Relaxed structures from a DFT study of the aqueous cleavage of the Al-O bond of Al(OH)F(H2O)-OAl(OH)2(H2O) (a cluster model of Al2O3) by HCl; 3 further explicit waters, its parts already together

They can include metastable forms and fragments. Learned potentials proposed many of the starting structures.

The reactants' complex (2 Al, 1 Cl, 1 F, 14 H and 9 O atoms, singlet), relaxed in B3LYP-D4 in a continuum of water:
27
pbc="F F F"
O -0.537 -2.645 0.868
Al -1.1 -1.786 -0.569
O -0.128 -2.127 -2.006
O -2.826 -1.871 -0.746
O -0.523 -0.111 -0.178
Al 1.234 0.467 0.154
O 1.788 -0.462 -1.475
O 0.63 1.363 1.76
F 2.869 1.008 0.42
Cl -2.149 2.345 -1.247
O -1.721 2.508 1.839
O 0.87 2.068 -0.927
O 1.533 -1.137 1.221
H -0.435 -3.606 0.841
H 0.013 -3.039 -2.294
H -3.22 -1.561 -1.573
H 1.156 -1.188 -1.795
H 2.688 -0.822 -1.491
H -0.283 1.793 1.806
H 1.26 1.981 2.163
H 1.32 2.883 -0.651
H -1.997 2.509 0.891
H -2.379 1.958 2.293
H -0.082 2.308 -1.098
H -1.148 0.598 -0.458
H 2.372 -1.597 1.067
H 0.797 -1.838 1.185

The products' complex (2 Al, 1 Cl, 1 F, 14 H and 9 O atoms, singlet), relaxed in B3LYP-D4 in a continuum of water:
27
pbc="F F F"
O -2.031 -0.208 2.139
Al -0.499 -1.017 2.518
O -0.554 -1.636 4.151
O -0.272 -2.236 1.247
O 0.767 0.188 2.207
Al -0.703 0.665 -1.485
O 0.775 0.762 -0.287
O -1.929 1.083 -0.06
F -1.956 0.386 -2.681
Cl -0.558 2.957 -1.956
O 3.026 0.912 -1.852
O -0.837 -1.218 -1.038
O 0.634 0.235 -2.877
H -2.856 -0.701 2.238
H 0.191 -2.164 4.467
H 0.545 -2.754 1.238
H 0.778 0.561 0.716
H 1.693 0.854 -0.618
H -1.984 0.551 0.821
H -1.984 2.025 0.162
H -1.656 -1.643 -1.334
H 3.442 1.763 -2.065
H 3.751 0.267 -1.819
H -0.584 -1.63 -0.136
H 0.809 0.969 2.777
H 0.412 0.545 -3.769
H 1.578 0.483 -2.704

An intermediate (2 Al, 1 Cl, 1 F, 14 H and 9 O atoms, singlet), relaxed in B3LYP-D4 in a continuum of water:
27
pbc="F F F"
O 0.922 -2.13 -0.415
Al 0.931 -1.041 0.978
O 2.514 -0.409 1.388
O -0.047 -1.684 2.286
O 0.003 0.402 0.429
Al -0.886 1.005 -1.138
O -0.742 -0.805 -1.866
O 3.007 1.546 -0.397
F -1.656 1.557 -2.606
Cl -1.061 3.104 -0.079
O -2.616 -1.269 1.586
O -2.608 0.451 -0.392
O 0.861 1.368 -1.887
H 1.756 -2.257 -0.89
H 3.219 -1.002 1.68
H 0.166 -2.549 2.661
H -1.577 -1.283 -1.984
H -0.101 -1.429 -1.383
H 2.908 0.842 0.302
H 3.053 2.384 0.088
H -2.606 -0.18 0.4
H -3.105 -0.954 2.361
H -1.689 -1.449 1.909
H -3.225 1.169 -0.181
H -0.022 1.13 1.071
H 0.921 2.002 -2.618
H 1.678 1.48 -1.302

A reactant or product on its own (1 Al, 1 Cl, 1 F, 3 H and 2 O atoms, singlet), relaxed in B3LYP-D4 in a continuum of water:
8
pbc="F F F"
O 0.751 0.816 1.419
Al 0.032 0.606 -0.129
O -0.805 -1.062 -0.1
F -1.286 1.633 -0.378
Cl 1.37 0.629 -1.817
H 1.679 0.585 1.562
H -1.382 -1.361 -0.827
H -0.359 -1.846 0.269
